Relaxed structures: Fm-3m NaBr(100) on Pnma SrH2(011)

6 cells of NaBr(100) on 2 of SrH2(011), with [011] along [01-1]; the film is strained by +1.1% and −1.2% in the plane and +0.2% along its normal. The learned potential PET-MAD placed the film on the substrate, for up to three pairs of terminations. DFT then relaxed up to 6 Å on each side of the interface, with the rest of the substrate held and the rest of the film rigid, and the same atoms of each slab alone.

The interface (42 Br, 96 H, 42 Na and 48 Sr atoms), relaxed in r2SCAN+rVV10:
228
Lattice="0 8.2324 0 -12.638 0 0 0 0 53.76" pbc="T T F"
H -6.802 2.385 7.246
H -0.483 2.385 7.246
H -9 6.491 7.252
H -2.681 6.491 7.252
H -10.445 0.653 7.759
H -4.126 0.653 7.759
H -11.668 4.77 7.756
H -5.349 4.77 7.756
Sr -8.038 0.452 7.974
Sr -1.719 0.452 7.974
Sr -7.755 4.569 7.974
Sr -1.436 4.569 7.974
Sr -11.156 2.668 8.83
Sr -4.837 2.668 8.83
Sr -10.958 6.785 8.831
Sr -4.639 6.785 8.831
H -8.758 2.554 8.955
H -2.439 2.554 8.955
H -7.037 6.673 8.952
H -0.718 6.673 8.952
H -12.601 0.945 9.917
H -6.282 0.945 9.917
H -9.515 5.06 9.911
H -3.196 5.06 9.911
H -9.26 0.003 10.343
H -2.941 0.003 10.343
H -6.54 4.12 10.336
H -0.221 4.12 10.336
H -10.448 2.518 11.174
H -4.129 2.518 11.174
H -11.668 6.633 11.174
H -5.349 6.633 11.174
Sr -8.02 2.261 11.299
Sr -1.701 2.261 11.299
Sr -7.778 6.378 11.3
Sr -1.459 6.378 11.3
Sr -11.125 0.488 12.255
Sr -4.806 0.488 12.255
Sr -10.992 4.605 12.255
Sr -4.673 4.605 12.255
H -7.24 0.221 12.395
H -0.921 0.221 12.395
H -8.558 4.337 12.395
H -2.239 4.337 12.395
H -12.469 2.73 13.241
H -6.15 2.73 13.241
H -9.647 6.846 13.241
H -3.328 6.846 13.241
H -9.31 1.803 13.728
H -2.991 1.803 13.728
H -6.488 5.919 13.728
H -0.169 5.919 13.728
H -11.717 0.196 14.573
H -5.398 0.196 14.573
H -10.399 4.312 14.573
H -4.08 4.312 14.573
Sr -7.965 4.045 14.714
Sr -1.646 4.045 14.714
Sr -7.832 8.161 14.714
Sr -1.513 8.161 14.714
Sr -11.125 2.272 15.646
Sr -4.806 2.272 15.646
Sr -10.992 6.388 15.646
Sr -4.673 6.388 15.646
H -7.24 2.004 15.787
H -0.921 2.004 15.787
H -8.558 6.12 15.787
H -2.239 6.12 15.787
H -9.647 0.397 16.632
H -3.328 0.397 16.632
H -12.469 4.513 16.632
H -6.15 4.513 16.632
H -9.31 3.586 17.119
H -2.991 3.586 17.119
H -6.488 7.702 17.119
H -0.169 7.702 17.119
H -11.717 1.979 17.964
H -5.398 1.979 17.964
H -10.399 6.095 17.964
H -4.08 6.095 17.964
Sr -7.832 1.712 18.105
Sr -1.513 1.712 18.105
Sr -7.965 5.828 18.105
Sr -1.646 5.828 18.105
Sr -11.125 4.055 19.037
Sr -4.806 4.055 19.037
Sr -10.992 8.171 19.037
Sr -4.673 8.171 19.037
H -7.24 3.787 19.178
H -0.921 3.787 19.178
H -8.558 7.904 19.178
H -2.239 7.904 19.178
H -9.647 2.18 20.023
H -3.328 2.18 20.023
H -12.469 6.296 20.023
H -6.15 6.296 20.023
H -6.488 1.253 20.51
H -0.169 1.253 20.51
H -9.31 5.369 20.51
H -2.991 5.369 20.51
H -11.695 3.754 21.345
H -10.419 7.87 21.346
H -5.402 3.777 21.354
H -4.084 7.893 21.351
Sr -7.823 3.527 21.485
Sr -1.496 3.519 21.491
Sr -7.982 7.636 21.499
Sr -1.662 7.643 21.476
Sr -10.968 1.71 22.422
Sr -4.632 1.751 22.433
Sr -11.15 5.829 22.423
Sr -4.857 5.866 22.435
H -0.95 5.613 22.544
H -8.53 1.496 22.562
H -2.209 1.494 22.567
H -7.281 5.608 22.588
H -3.38 4.042 23.408
H -6.095 8.164 23.402
H -9.657 3.94 23.478
H -12.475 8.054 23.465
H -0.103 3.021 23.78
H -9.39 7.137 23.802
H -6.459 3.143 23.89
H -3.034 7.269 23.86
H -10.276 1.426 24.766
H -3.937 1.488 24.785
Sr -1.642 5.435 24.828
H -11.867 5.552 24.767
H -5.545 5.585 24.792
Sr -1.566 1.202 24.887
Sr -7.852 1.308 24.859
Sr -7.926 5.31 24.924
Sr -11.042 3.528 25.733
Sr -11.127 7.65 25.744
Sr -4.525 3.629 25.807
H -7.334 7.435 25.821
Sr -4.933 7.744 25.773
H -2.096 3.328 25.853
H -8.754 3.048 26.294
H -0.807 7.209 26.257
H -12.397 1.626 26.409
H -9.758 5.754 26.431
H -5.823 1.718 26.498
H -3.632 5.841 26.452
Br -6.735 4.332 28.448
Br -2.917 0.201 28.464
Na -0.618 2.035 28.523
Na -8.841 2.225 28.593
Na -9.043 6.136 28.582
Na -0.841 6.338 28.555
Br -11.001 0.035 28.786
Br -11.315 4.167 28.762
Na -5.078 2.017 28.877
Br -2.788 4.006 28.89
Na -4.618 6.156 28.919
Br -6.933 8.143 28.896
Br -9.035 2.163 31.624
Br -0.675 6.27 31.614
Na -11.133 0.049 31.68
Na -6.998 0.027 31.726
Na -2.755 0.102 31.658
Br -4.892 2.116 31.748
Br -0.624 2.068 31.669
Na -2.713 4.135 31.724
Na -11.217 4.169 31.675
Na -6.939 4.213 31.661
Br -9.076 6.179 31.679
Br -4.814 6.237 31.76
Br -11.172 0.055 34.638
Br -6.96 0.055 34.638
Br -2.747 0.055 34.638
Na -9.066 2.113 34.638
Na -4.853 2.113 34.638
Na -0.64 2.113 34.638
Br -11.172 4.171 34.638
Br -6.96 4.171 34.638
Br -2.747 4.171 34.638
Na -9.066 6.23 34.638
Na -4.853 6.23 34.638
Na -0.64 6.23 34.638
Na -11.172 0.055 37.59
Na -6.96 0.055 37.59
Na -2.747 0.055 37.59
Br -9.066 2.113 37.59
Br -4.853 2.113 37.59
Br -0.64 2.113 37.59
Na -11.172 4.171 37.59
Na -6.96 4.171 37.59
Na -2.747 4.171 37.59
Br -9.066 6.23 37.59
Br -4.853 6.23 37.59
Br -0.64 6.23 37.59
Br -11.172 0.055 40.542
Br -6.96 0.055 40.542
Br -2.747 0.055 40.542
Na -9.066 2.113 40.542
Na -4.853 2.113 40.542
Na -0.64 2.113 40.542
Br -11.172 4.171 40.542
Br -6.96 4.171 40.542
Br -2.747 4.171 40.542
Na -9.066 6.23 40.542
Na -4.853 6.23 40.542
Na -0.64 6.23 40.542
Na -11.164 0.058 43.513
Na -6.951 0.058 43.513
Na -2.738 0.058 43.513
Br -9.066 2.11 43.476
Br -4.853 2.11 43.476
Br -0.64 2.11 43.476
Na -11.164 4.174 43.513
Na -6.951 4.174 43.513
Na -2.738 4.174 43.513
Br -9.066 6.226 43.476
Br -4.853 6.226 43.476
Br -0.64 6.226 43.476
Na -9.063 2.11 46.376
Na -4.85 2.11 46.376
Na -0.638 2.11 46.376
Na -9.063 6.226 46.376
Na -4.85 6.226 46.376
Na -0.638 6.226 46.376
Br -11.171 0.05 46.506
Br -6.958 0.05 46.506
Br -2.745 0.05 46.506
Br -11.171 4.166 46.506
Br -6.958 4.166 46.506
Br -2.745 4.166 46.506

The strained slab of Fm-3m NaBr(100) alone (42 Br and 42 Na atoms), relaxed in r2SCAN+rVV10:
84
Lattice="0 8.2324 0 -12.638 0 0 0 0 32" pbc="T T F"
Br -11.184 0.058 7.09
Br -6.967 0.056 7.085
Br -2.757 0.058 7.095
Br -11.187 4.175 7.091
Br -6.974 4.174 7.095
Br -2.764 4.171 7.085
Na -9.078 2.115 7.222
Na -4.874 2.109 7.222
Na -0.652 2.116 7.223
Na -9.077 6.231 7.224
Na -4.855 6.227 7.223
Na -0.652 6.231 7.221
Na -11.188 0.06 10.069
Na -6.975 0.061 10.067
Na -2.761 0.062 10.072
Br -9.085 2.116 10.113
Br -4.869 2.12 10.114
Br -0.656 2.12 10.111
Na -11.187 4.177 10.07
Na -6.977 4.178 10.072
Na -2.763 4.177 10.066
Br -9.084 6.238 10.112
Br -4.87 6.236 10.113
Br -0.655 6.232 10.113
Br -11.189 0.065 13.047
Br -6.976 0.065 13.047
Br -2.764 0.065 13.047
Na -9.083 2.123 13.047
Na -4.87 2.123 13.047
Na -0.657 2.123 13.047
Br -11.189 4.181 13.047
Br -6.976 4.181 13.047
Br -2.764 4.181 13.047
Na -9.083 6.239 13.047
Na -4.87 6.239 13.047
Na -0.657 6.239 13.047
Na -11.189 0.065 15.999
Na -6.976 0.065 15.999
Na -2.764 0.065 15.999
Br -9.083 2.123 15.999
Br -4.87 2.123 15.999
Br -0.657 2.123 15.999
Na -11.189 4.181 15.999
Na -6.976 4.181 15.999
Na -2.764 4.181 15.999
Br -9.083 6.239 15.999
Br -4.87 6.239 15.999
Br -0.657 6.239 15.999
Br -11.189 0.065 18.951
Br -6.976 0.065 18.951
Br -2.764 0.065 18.951
Na -9.083 2.123 18.951
Na -4.87 2.123 18.951
Na -0.657 2.123 18.951
Br -11.189 4.181 18.951
Br -6.976 4.181 18.951
Br -2.764 4.181 18.951
Na -9.083 6.239 18.951
Na -4.87 6.239 18.951
Na -0.657 6.239 18.951
Na -11.181 0.067 21.923
Na -6.968 0.067 21.923
Na -2.755 0.067 21.923
Br -9.083 2.119 21.885
Br -4.87 2.119 21.885
Br -0.657 2.119 21.885
Na -11.181 4.183 21.923
Na -6.968 4.183 21.923
Na -2.755 4.183 21.923
Br -9.083 6.236 21.885
Br -4.87 6.236 21.885
Br -0.657 6.236 21.885
Na -9.08 2.119 24.785
Na -4.867 2.119 24.785
Na -0.655 2.119 24.785
Na -9.08 6.236 24.785
Na -4.867 6.236 24.785
Na -0.655 6.236 24.785
Br -11.188 0.059 24.915
Br -6.975 0.059 24.915
Br -2.762 0.059 24.915
Br -11.188 4.175 24.915
Br -6.975 4.175 24.915
Br -2.762 4.175 24.915
